Relaxed structures: Pm-3m CsBr(110) on F-43m InP(110)

1 cell of CsBr(110) on 1 of InP(110), with [001] along [1-10]; the film is strained by −2.5% and −2.5% in the plane and +1.6% along its normal. The learned potential PET-MAD placed the film on the substrate, for up to three pairs of terminations. DFT then relaxed up to 6 Å on each side of the interface, with the rest of the substrate held and the rest of the film rigid, and the same atoms of each slab alone.

The strained slab of Pm-3m CsBr(110) alone (6 Br and 6 Cs atoms), relaxed in r2SCAN+rVV10:
12
Lattice="4.162 0 0 0 5.886 0 0 0 28.8" pbc="T T F"
Br 0.035 0.419 6.698
Cs 2.124 3.369 6.723
Cs 2.117 0.415 9.788
Br 0.045 3.359 9.773
Br 0.035 0.419 12.873
Cs 2.116 3.362 12.873
Cs 2.116 0.419 15.941
Br 0.035 3.362 15.941
Br 0.034 0.423 19.035
Cs 2.122 3.368 19.017
Cs 2.119 0.419 22.078
Br 0.035 3.361 22.102
